Relaxed crystal structures

Rb2HfI6 (Fm-3m), relaxed in r2SCAN+rVV10:
{"group": "Fm-3m", "cell": {"a": 11.468}, "sites": [["Rb", "8c", 0.25, 0.25, 0.25], ["Hf", "4a", 0, 0, 0], ["I", "24e", 0.2474, 0, 0]]}

In2HfCl6 (Fm-3m), relaxed in r2SCAN+rVV10:
{"group": "Fm-3m", "cell": {"a": 9.894}, "sites": [["In", "8c", 0.25, 0.25, 0.25], ["Hf", "4a", 0, 0, 0], ["Cl", "24e", 0.247, 0, 0]]}

In2ZrCl6 (Fm-3m), relaxed in r2SCAN+rVV10:
{"group": "Fm-3m", "cell": {"a": 9.919}, "sites": [["In", "8c", 0.25, 0.25, 0.25], ["Zr", "4a", 0, 0, 0], ["Cl", "24e", 0.2483, 0, 0]]}

In2ZrBr6 (Fm-3m), relaxed in r2SCAN+rVV10:
{"group": "Fm-3m", "cell": {"a": 10.43}, "sites": [["In", "8c", 0.25, 0.25, 0.25], ["Zr", "4a", 0, 0, 0], ["Br", "24e", 0.2508, 0, 0]]}

Ga2HfCl6 (Fm-3m), relaxed in r2SCAN+rVV10:
{"group": "Fm-3m", "cell": {"a": 9.748}, "sites": [["Ga", "8c", 0.25, 0.25, 0.25], ["Hf", "4a", 0, 0, 0], ["Cl", "24e", 0.2499, 0, 0]]}

In2SiCl6 (Fm-3m), relaxed in r2SCAN+rVV10:
{"group": "Fm-3m", "cell": {"a": 9.562}, "sites": [["In", "8c", 0.25, 0.25, 0.25], ["Si", "4a", 0, 0, 0], ["Cl", "24e", 0.2324, 0, 0]]}

Rb2SiBr6 (Fm-3m), relaxed in r2SCAN+rVV10:
{"group": "Fm-3m", "cell": {"a": 10.294}, "sites": [["Rb", "8c", 0.25, 0.25, 0.25], ["Si", "4a", 0, 0, 0], ["Br", "24e", 0.2345, 0, 0]]}

K2PtCl6 (Fm-3m), relaxed in r2SCAN+rVV10:
{"group": "Fm-3m", "cell": {"a": 9.659}, "sites": [["K", "8c", 0.25, 0.25, 0.25], ["Pt", "4a", 0, 0, 0], ["Cl", "24e", 0.2409, 0, 0]]}
